Relaxed structures from a DFT study of Zr on Mo's site in free-standing monolayer 2H-MoS2

They can include metastable forms and reference structures, such as a clean host or a free molecule. Learned potentials proposed many of the starting structures, and made any amorphous part.

A slab (Mo35S72Zr, charge +2, net moment 2 μB), relaxed in HSE06:
108
Lattice="18.902 0 0 -9.451 16.3696 0 0 0 19" pbc="T T F"
S -0.003 1.966 7.939
S -1.591 4.626 7.944
S 1.596 4.617 7.942
S -6.246 12.684 7.944
S 6.252 12.681 7.944
S -7.741 15.384 7.928
S -4.656 15.439 7.943
S 4.65 15.436 7.945
S 7.747 15.39 7.939
S 3.157 1.818 7.97
S 6.315 1.825 7.955
S 9.449 1.823 7.952
S 12.591 1.828 7.955
S 15.759 1.815 7.97
S 11.025 4.55 7.957
S 4.736 4.555 7.952
S 7.881 4.553 7.955
S 14.164 4.553 7.954
S -3.155 7.295 7.953
S 0 7.305 7.951
S 3.158 7.296 7.95
S 6.307 7.274 7.954
S 9.45 7.271 7.956
S 12.598 7.278 7.953
S -4.714 9.99 7.954
S -1.57 10.01 7.952
S 1.573 10.007 7.952
S 4.713 9.99 7.951
S 7.876 9.994 7.954
S 11.029 9.99 7.956
S -3.125 12.718 7.954
S -0.001 12.726 7.952
S 3.126 12.719 7.952
S 9.456 12.728 7.972
S -1.556 15.459 7.953
S 1.558 15.456 7.953
Mo 6.33 -0.002 9.505
Mo 9.453 0.004 9.507
Mo 12.57 0.007 9.504
Mo 4.738 2.735 9.503
Mo 7.884 2.735 9.506
Mo 11.017 2.729 9.506
Mo 14.179 2.728 9.503
Mo -1.589 2.844 9.499
Mo 1.588 2.829 9.499
Mo 0.005 5.495 9.502
Mo 3.168 5.486 9.503
Mo 6.304 5.46 9.505
Mo 9.453 5.457 9.507
Mo 12.598 5.466 9.506
Mo 15.732 5.482 9.504
Mo -1.576 8.203 9.506
Mo 1.577 8.197 9.505
Mo 4.73 8.184 9.505
Mo 7.876 8.183 9.506
Mo 11.026 8.177 9.507
Mo 14.175 8.183 9.507
Mo -6.284 10.891 9.506
Mo -3.141 10.904 9.507
Mo 0.003 10.913 9.507
Mo 3.141 10.907 9.506
Mo 6.285 10.885 9.505
Mo 9.452 10.901 9.505
Mo -7.794 13.566 9.502
Mo -4.692 13.624 9.505
Mo -1.561 13.64 9.507
Mo 1.561 13.635 9.506
Mo 4.696 13.62 9.504
Mo 7.796 13.581 9.501
Mo -6.194 16.338 9.501
Mo 6.194 16.326 9.5
Zr -9.428 16.357 9.497
S 3.154 1.818 11.032
S 15.762 1.815 11.031
S 9.455 12.731 11.033
S 6.313 1.825 11.054
S 9.449 1.823 11.06
S 12.594 1.828 11.054
S -0.003 1.964 11.058
S 11.025 4.549 11.056
S -1.59 4.623 11.059
S 1.595 4.614 11.06
S 4.734 4.554 11.055
S 7.879 4.553 11.057
S 14.166 4.551 11.054
S -3.154 7.292 11.058
S 0.001 7.302 11.058
S 3.157 7.294 11.058
S 6.306 7.274 11.058
S 9.449 7.272 11.058
S 12.599 7.277 11.061
S -4.715 9.99 11.061
S -1.57 10.009 11.062
S 1.574 10.005 11.061
S 4.714 9.99 11.059
S 7.875 9.995 11.057
S 11.028 9.992 11.056
S -6.249 12.687 11.066
S -3.126 12.72 11.059
S -0.001 12.727 11.062
S 3.128 12.72 11.059
S 6.254 12.683 11.062
S -7.744 15.386 11.072
S -4.659 15.441 11.065
S 4.653 15.437 11.06
S 7.749 15.392 11.059
S -1.557 15.46 11.06
S 1.56 15.457 11.059

A slab (Mo35S72Zr, charge +2), relaxed in rev-vdW-DF2:
108
Lattice="19.0201 0 0 -9.5101 16.4719 0 0 0 19" pbc="T T F"
S 3.165 1.827 7.947
S 6.349 1.836 7.931
S 9.51 1.832 7.927
S 12.667 1.834 7.931
S 15.847 1.833 7.943
S 0.002 1.97 7.926
S -1.605 4.641 7.93
S 1.601 4.647 7.928
S 4.764 4.58 7.931
S 7.926 4.577 7.93
S 11.091 4.578 7.929
S 14.255 4.58 7.931
S -3.176 7.34 7.925
S -0.001 7.348 7.925
S 3.173 7.338 7.926
S 6.343 7.32 7.927
S 9.51 7.316 7.929
S 12.675 7.318 7.927
S -4.742 10.051 7.925
S -1.583 10.068 7.926
S 1.58 10.069 7.925
S 4.742 10.052 7.926
S 7.922 10.054 7.93
S 11.095 10.055 7.931
S -6.293 12.761 7.928
S -3.146 12.797 7.925
S 0 12.805 7.925
S 3.144 12.797 7.924
S 6.292 12.765 7.93
S 9.512 12.807 7.944
S -7.802 15.488 7.926
S -4.685 15.534 7.926
S 4.69 15.538 7.931
S 7.803 15.486 7.922
S -1.568 15.551 7.926
S 1.566 15.552 7.926
Mo 6.372 0.003 9.5
Mo 9.508 0.001 9.5
Mo 12.646 0.001 9.5
Mo 4.752 2.744 9.5
Mo 7.932 2.746 9.5
Mo 11.088 2.749 9.501
Mo 14.259 2.745 9.5
Mo -1.602 2.827 9.5
Mo 1.596 2.84 9.5
Mo -0.002 5.531 9.5
Mo 3.19 5.517 9.5
Mo 6.344 5.496 9.5
Mo 9.508 5.489 9.501
Mo 12.674 5.493 9.501
Mo 15.83 5.522 9.5
Mo -1.587 8.248 9.5
Mo 4.755 8.233 9.5
Mo 7.925 8.228 9.5
Mo 11.094 8.23 9.5
Mo 14.262 8.234 9.5
Mo 1.585 8.25 9.5
Mo 12.697 10.949 9.5
Mo -3.161 10.974 9.5
Mo -0.002 10.98 9.5
Mo 3.159 10.973 9.5
Mo 6.324 10.951 9.5
Mo 9.507 10.976 9.5
Mo -7.86 13.668 9.5
Mo -4.722 13.705 9.5
Mo -1.572 13.72 9.5
Mo 1.572 13.722 9.5
Mo 4.717 13.704 9.5
Mo 7.861 13.671 9.5
Mo -6.249 16.435 9.5
Mo 6.261 16.447 9.5
Zr 9.506 16.468 9.5
S 3.165 1.826 11.054
S 6.349 1.836 11.07
S 9.51 1.832 11.074
S 12.667 1.834 11.07
S 15.847 1.833 11.057
S 0.002 1.97 11.074
S -1.605 4.641 11.071
S 1.601 4.646 11.073
S 4.764 4.579 11.07
S 7.926 4.577 11.071
S 11.091 4.578 11.072
S 14.255 4.58 11.07
S -3.176 7.34 11.076
S -0.001 7.348 11.076
S 3.173 7.338 11.074
S 6.343 7.32 11.074
S 9.51 7.316 11.072
S 12.675 7.318 11.074
S -4.742 10.051 11.075
S -1.583 10.068 11.075
S 1.58 10.069 11.076
S 4.742 10.052 11.075
S 7.922 10.054 11.071
S 11.095 10.056 11.07
S -6.293 12.762 11.072
S -3.147 12.797 11.076
S 0 12.805 11.076
S 3.144 12.797 11.076
S 6.292 12.765 11.07
S 9.512 12.808 11.056
S -7.802 15.488 11.074
S -4.686 15.534 11.074
S 4.691 15.538 11.07
S 7.803 15.486 11.078
S -1.568 15.551 11.075
S 1.566 15.552 11.075

A slab (Mo35S72Zr, charge +1, net moment 1 μB), relaxed in rev-vdW-DF2:
108
Lattice="19.0201 0 0 -9.5101 16.4719 0 0 0 19" pbc="T T F"
S 3.171 1.825 7.946
S 6.348 1.836 7.933
S 9.512 1.834 7.931
S 12.67 1.832 7.933
S 15.843 1.834 7.942
S 0.005 1.969 7.924
S -1.602 4.636 7.935
S 1.601 4.643 7.929
S 4.765 4.583 7.931
S 7.929 4.576 7.931
S 11.091 4.578 7.931
S 14.258 4.583 7.933
S -3.175 7.34 7.927
S 0.001 7.35 7.926
S 3.175 7.338 7.928
S 6.342 7.32 7.93
S 9.512 7.317 7.932
S 12.678 7.317 7.931
S -4.74 10.052 7.927
S -1.58 10.067 7.928
S 1.58 10.069 7.928
S 4.743 10.054 7.928
S 7.924 10.054 7.932
S 11.095 10.056 7.934
S -6.287 12.76 7.928
S -3.145 12.797 7.928
S 0.002 12.807 7.928
S 3.146 12.796 7.926
S 6.29 12.764 7.93
S 9.515 12.813 7.946
S -7.8 15.485 7.925
S -4.684 15.537 7.927
S 4.694 15.542 7.935
S 7.807 15.483 7.924
S -1.565 15.55 7.927
S 1.566 15.552 7.927
Zr 0.002 -0.001 9.498
Mo 6.376 0 9.5
Mo 9.51 0.001 9.502
Mo 12.644 -0.001 9.501
Mo 4.755 2.749 9.5
Mo 7.931 2.747 9.501
Mo 11.092 2.75 9.502
Mo 14.259 2.748 9.501
Mo -1.603 2.815 9.499
Mo 1.598 2.832 9.498
Mo -3.187 5.523 9.501
Mo 0.001 5.534 9.5
Mo 3.188 5.517 9.5
Mo 6.346 5.494 9.501
Mo 9.51 5.491 9.502
Mo 12.675 5.491 9.502
Mo -4.756 8.236 9.502
Mo -1.585 8.246 9.501
Mo 1.587 8.249 9.501
Mo 4.756 8.236 9.501
Mo 7.925 8.229 9.501
Mo 11.097 8.23 9.502
Mo -6.322 10.95 9.501
Mo -3.158 10.973 9.501
Mo 0 10.982 9.502
Mo 3.159 10.973 9.501
Mo 6.326 10.952 9.501
Mo 9.507 10.979 9.501
Mo -7.853 13.665 9.499
Mo -4.72 13.706 9.5
Mo -1.572 13.721 9.502
Mo 1.576 13.722 9.502
Mo 4.718 13.704 9.501
Mo 7.857 13.673 9.5
Mo -6.25 16.44 9.499
Mo 6.271 16.452 9.5
S 3.171 1.825 11.052
S 6.347 1.836 11.068
S 9.512 1.834 11.072
S 12.671 1.832 11.07
S 15.844 1.834 11.057
S 0.005 1.968 11.073
S -1.602 4.635 11.065
S 1.601 4.642 11.07
S 4.764 4.582 11.069
S 7.928 4.576 11.071
S 11.091 4.578 11.072
S 14.259 4.583 11.069
S -3.175 7.339 11.075
S 0.001 7.348 11.076
S 3.175 7.337 11.073
S 6.342 7.319 11.072
S 9.512 7.318 11.071
S 12.678 7.317 11.072
S -4.74 10.053 11.075
S -1.58 10.067 11.075
S 1.58 10.069 11.075
S 4.744 10.054 11.074
S 7.924 10.055 11.07
S 11.094 10.057 11.068
S -6.288 12.761 11.072
S -3.146 12.798 11.075
S 0.002 12.807 11.075
S 3.146 12.796 11.076
S 6.29 12.765 11.071
S 9.515 12.813 11.053
S -7.801 15.486 11.072
S -4.685 15.537 11.072
S 4.696 15.542 11.066
S 7.808 15.484 11.074
S -1.566 15.551 11.075
S 1.567 15.552 11.076

A slab (Mo35S72Zr), relaxed in rev-vdW-DF2:
108
Lattice="19.0201 0 0 -9.5101 16.4719 0 0 0 19" pbc="T T F"
S 3.172 1.831 7.945
S 6.348 1.833 7.933
S 9.51 1.833 7.931
S 12.672 1.833 7.933
S 15.851 1.832 7.946
S 0.001 1.97 7.927
S -1.601 4.639 7.933
S 1.601 4.639 7.933
S 4.761 4.582 7.933
S 7.928 4.577 7.931
S 11.093 4.577 7.931
S 14.259 4.581 7.933
S -3.174 7.34 7.927
S 0 7.349 7.926
S 3.174 7.34 7.927
S 6.342 7.32 7.931
S 9.51 7.318 7.931
S 12.678 7.32 7.931
S -4.741 10.054 7.927
S -1.58 10.069 7.927
S 1.581 10.069 7.927
S 4.741 10.054 7.927
S 7.923 10.058 7.933
S 11.097 10.058 7.933
S -6.292 12.766 7.933
S -3.145 12.798 7.926
S 0 12.806 7.927
S 3.146 12.798 7.926
S 6.293 12.766 7.933
S 9.511 12.812 7.946
S -7.804 15.488 7.928
S -4.692 15.54 7.933
S 4.691 15.54 7.933
S 7.803 15.486 7.929
S -1.567 15.551 7.927
S 1.567 15.552 7.927
Zr 0.002 0.003 9.5
Mo 9.51 0 9.5
Mo 12.644 -0.001 9.5
Mo 4.758 2.748 9.5
Mo 7.929 2.749 9.5
Mo 11.092 2.749 9.5
Mo 14.263 2.747 9.5
Mo -1.6 2.824 9.5
Mo 1.601 2.823 9.5
Mo -3.186 5.522 9.5
Mo 0 5.535 9.5
Mo 3.186 5.523 9.5
Mo 6.345 5.492 9.5
Mo 9.51 5.491 9.5
Mo 12.676 5.493 9.5
Mo -4.755 8.237 9.5
Mo -1.585 8.249 9.5
Mo 1.586 8.249 9.5
Mo 4.754 8.237 9.5
Mo 7.926 8.232 9.5
Mo 11.094 8.231 9.5
Mo -6.321 10.952 9.5
Mo -3.159 10.974 9.5
Mo 0 10.981 9.5
Mo 3.16 10.975 9.5
Mo 6.321 10.951 9.5
Mo 9.51 10.979 9.5
Mo -7.864 13.674 9.5
Mo -4.717 13.705 9.5
Mo -1.573 13.721 9.5
Mo 1.574 13.721 9.5
Mo 4.717 13.705 9.5
Mo 7.864 13.675 9.5
Mo -6.265 16.448 9.5
Mo 6.265 16.446 9.5
Mo -3.134 16.47 9.5
S 3.172 1.832 11.055
S 6.349 1.833 11.067
S 9.51 1.833 11.069
S 12.672 1.833 11.067
S 15.85 1.831 11.053
S 0.001 1.97 11.073
S -1.601 4.639 11.067
S 1.601 4.639 11.067
S 4.761 4.582 11.067
S 7.928 4.577 11.069
S 11.093 4.577 11.069
S 14.259 4.581 11.067
S -3.174 7.339 11.073
S 0 7.349 11.074
S 3.174 7.34 11.073
S 6.342 7.32 11.069
S 9.51 7.318 11.069
S 12.678 7.32 11.069
S -4.741 10.054 11.073
S -1.58 10.069 11.072
S 1.581 10.069 11.072
S 4.741 10.054 11.073
S 7.923 10.058 11.067
S 11.097 10.058 11.067
S -6.292 12.766 11.067
S -3.145 12.798 11.074
S 0 12.806 11.072
S 3.146 12.798 11.074
S 6.293 12.766 11.067
S 9.511 12.811 11.054
S -7.804 15.487 11.072
S -4.692 15.54 11.067
S 4.691 15.54 11.067
S 7.803 15.487 11.071
S -1.567 15.551 11.073
S 1.567 15.551 11.073

A slab (Mo35S72Zr, charge -1, net moment 1 μB), relaxed in rev-vdW-DF2:
108
Lattice="19.0201 0 0 -9.5101 16.4719 0 0 0 19" pbc="T T F"
S 3.168 1.829 7.945
S 6.345 1.83 7.934
S 9.51 1.83 7.934
S 12.676 1.83 7.934
S 15.852 1.829 7.946
S 0 1.956 7.909
S -1.596 4.625 7.931
S 1.597 4.625 7.931
S 4.757 4.579 7.934
S 7.926 4.576 7.934
S 11.094 4.576 7.934
S 14.263 4.579 7.934
S -3.171 7.336 7.929
S 0 7.343 7.928
S 3.171 7.336 7.929
S 6.34 7.321 7.933
S 9.51 7.32 7.934
S 12.68 7.321 7.933
S -4.742 10.057 7.929
S -1.58 10.069 7.929
S 1.581 10.069 7.929
S 4.743 10.057 7.929
S 7.923 10.062 7.935
S 11.098 10.062 7.934
S -6.302 12.776 7.931
S -3.15 12.8 7.928
S 0 12.806 7.929
S 3.151 12.8 7.928
S 6.303 12.777 7.931
S 9.51 12.813 7.945
S -7.815 15.493 7.908
S -4.706 15.541 7.931
S -1.571 15.55 7.929
S 1.572 15.55 7.929
S 4.706 15.541 7.931
S 7.816 15.493 7.909
Zr 0.001 0 9.5
Mo 4.758 2.747 9.501
Mo 7.927 2.746 9.501
Mo 11.093 2.746 9.501
Mo 14.263 2.747 9.501
Mo -1.598 2.811 9.5
Mo 1.598 2.81 9.5
Mo -3.179 5.518 9.501
Mo 0 5.527 9.501
Mo 3.179 5.518 9.501
Mo 6.342 5.492 9.501
Mo 9.51 5.491 9.501
Mo 12.679 5.492 9.501
Mo -4.752 8.238 9.501
Mo -1.584 8.247 9.501
Mo 1.585 8.247 9.501
Mo 4.752 8.238 9.501
Mo 7.925 8.234 9.501
Mo 11.096 8.234 9.501
Mo -6.32 10.96 9.501
Mo -3.159 10.976 9.501
Mo 0 10.981 9.501
Mo 3.16 10.976 9.501
Mo 6.321 10.96 9.501
Mo 9.51 10.978 9.501
Mo -7.875 13.682 9.5
Mo -4.723 13.708 9.501
Mo -1.575 13.72 9.501
Mo 1.575 13.72 9.501
Mo 4.724 13.708 9.501
Mo 7.875 13.682 9.5
Mo -6.276 16.45 9.5
Mo -3.142 16.466 9.501
Mo 0 16.468 9.501
Mo 3.142 16.466 9.501
Mo 6.277 16.45 9.501
S 3.168 1.829 11.055
S 6.344 1.83 11.067
S 9.51 1.83 11.068
S 12.676 1.83 11.067
S 15.853 1.829 11.055
S 0 1.956 11.092
S -1.596 4.625 11.07
S 1.596 4.625 11.07
S 4.757 4.579 11.067
S 7.926 4.576 11.068
S 11.095 4.576 11.068
S 14.263 4.579 11.067
S -3.171 7.336 11.072
S 0 7.343 11.073
S 3.171 7.336 11.072
S 6.34 7.321 11.068
S 9.51 7.32 11.068
S 12.68 7.321 11.068
S -4.742 10.057 11.072
S -1.58 10.068 11.072
S 1.581 10.069 11.072
S 4.743 10.057 11.073
S 7.923 10.063 11.067
S 11.098 10.063 11.067
S -6.302 12.777 11.07
S -3.151 12.8 11.073
S 0 12.806 11.072
S 3.151 12.8 11.073
S 6.303 12.777 11.07
S 9.51 12.814 11.055
S -7.815 15.493 11.092
S -4.706 15.541 11.07
S -1.571 15.55 11.072
S 1.572 15.55 11.073
S 4.707 15.541 11.07
S 7.816 15.494 11.092

A slab (Mo35S72Zr, charge -2), relaxed in rev-vdW-DF2:
108
Lattice="19.0201 0 0 -9.5101 16.4719 0 0 0 19" pbc="T T F"
S 3.166 1.828 7.948
S 6.34 1.827 7.937
S 9.509 1.828 7.934
S 12.679 1.827 7.934
S 15.855 1.828 7.944
S 0.001 1.938 7.888
S -1.59 4.611 7.929
S 1.591 4.61 7.931
S 4.752 4.578 7.937
S 7.924 4.575 7.936
S 11.096 4.575 7.935
S 14.268 4.579 7.935
S -3.168 7.333 7.93
S 0 7.337 7.93
S 3.168 7.332 7.931
S 6.337 7.322 7.935
S 9.51 7.322 7.935
S 12.682 7.323 7.935
S -4.744 10.062 7.93
S -1.581 10.069 7.93
S 1.58 10.068 7.929
S 4.743 10.061 7.93
S 7.922 10.067 7.935
S 11.099 10.067 7.936
S -6.313 12.789 7.93
S -3.156 12.803 7.93
S -0.001 12.806 7.929
S 3.155 12.803 7.928
S 6.313 12.789 7.928
S 9.51 12.817 7.945
S -7.831 15.503 7.889
S -4.722 15.545 7.93
S -1.576 15.549 7.93
S 1.575 15.549 7.929
S 4.722 15.545 7.927
S 7.833 15.503 7.887
Zr 0.001 0 9.5
Mo 4.756 2.746 9.503
Mo 7.926 2.743 9.502
Mo 11.094 2.743 9.5
Mo 14.264 2.746 9.499
Mo -1.596 2.797 9.5
Mo 1.596 2.797 9.502
Mo -3.171 5.513 9.5
Mo 0 5.519 9.501
Mo 3.171 5.513 9.502
Mo 6.339 5.492 9.502
Mo 9.51 5.491 9.501
Mo 12.681 5.493 9.5
Mo -4.75 8.239 9.501
Mo -1.583 8.247 9.501
Mo 1.583 8.247 9.501
Mo 4.749 8.239 9.501
Mo 7.923 8.236 9.501
Mo 11.097 8.236 9.501
Mo -6.321 10.969 9.501
Mo -3.16 10.977 9.501
Mo 0 10.981 9.5
Mo 3.16 10.977 9.5
Mo 6.321 10.969 9.5
Mo 9.51 10.98 9.5
Mo -7.886 13.69 9.501
Mo -4.731 13.713 9.501
Mo -1.577 13.72 9.501
Mo 1.577 13.72 9.499
Mo 4.73 13.713 9.498
Mo 7.886 13.691 9.499
Mo -6.289 16.456 9.502
Mo -3.149 16.461 9.502
Mo 0 16.466 9.5
Mo 3.15 16.462 9.498
Mo 6.29 16.456 9.498
S 3.165 1.827 11.057
S 6.341 1.827 11.067
S 9.511 1.827 11.067
S 12.68 1.827 11.064
S 15.854 1.827 11.054
S -0.001 1.937 11.113
S -1.591 4.61 11.072
S 1.59 4.61 11.073
S 4.752 4.578 11.068
S 7.925 4.575 11.067
S 11.096 4.575 11.066
S 14.268 4.577 11.065
S -3.168 7.333 11.071
S 0 7.338 11.072
S 3.168 7.334 11.072
S 6.338 7.323 11.068
S 9.51 7.322 11.067
S 12.682 7.322 11.067
S -4.743 10.062 11.072
S -1.58 10.069 11.072
S 1.581 10.069 11.071
S 4.743 10.063 11.071
S 7.921 10.068 11.066
S 11.098 10.067 11.066
S -6.313 12.789 11.072
S -3.156 12.803 11.072
S 0.001 12.807 11.071
S 3.156 12.804 11.07
S 6.312 12.79 11.07
S 9.509 12.817 11.055
S -7.832 15.503 11.113
S -4.722 15.544 11.073
S -1.575 15.549 11.072
S 1.576 15.549 11.07
S 4.722 15.545 11.069
S 7.832 15.504 11.111
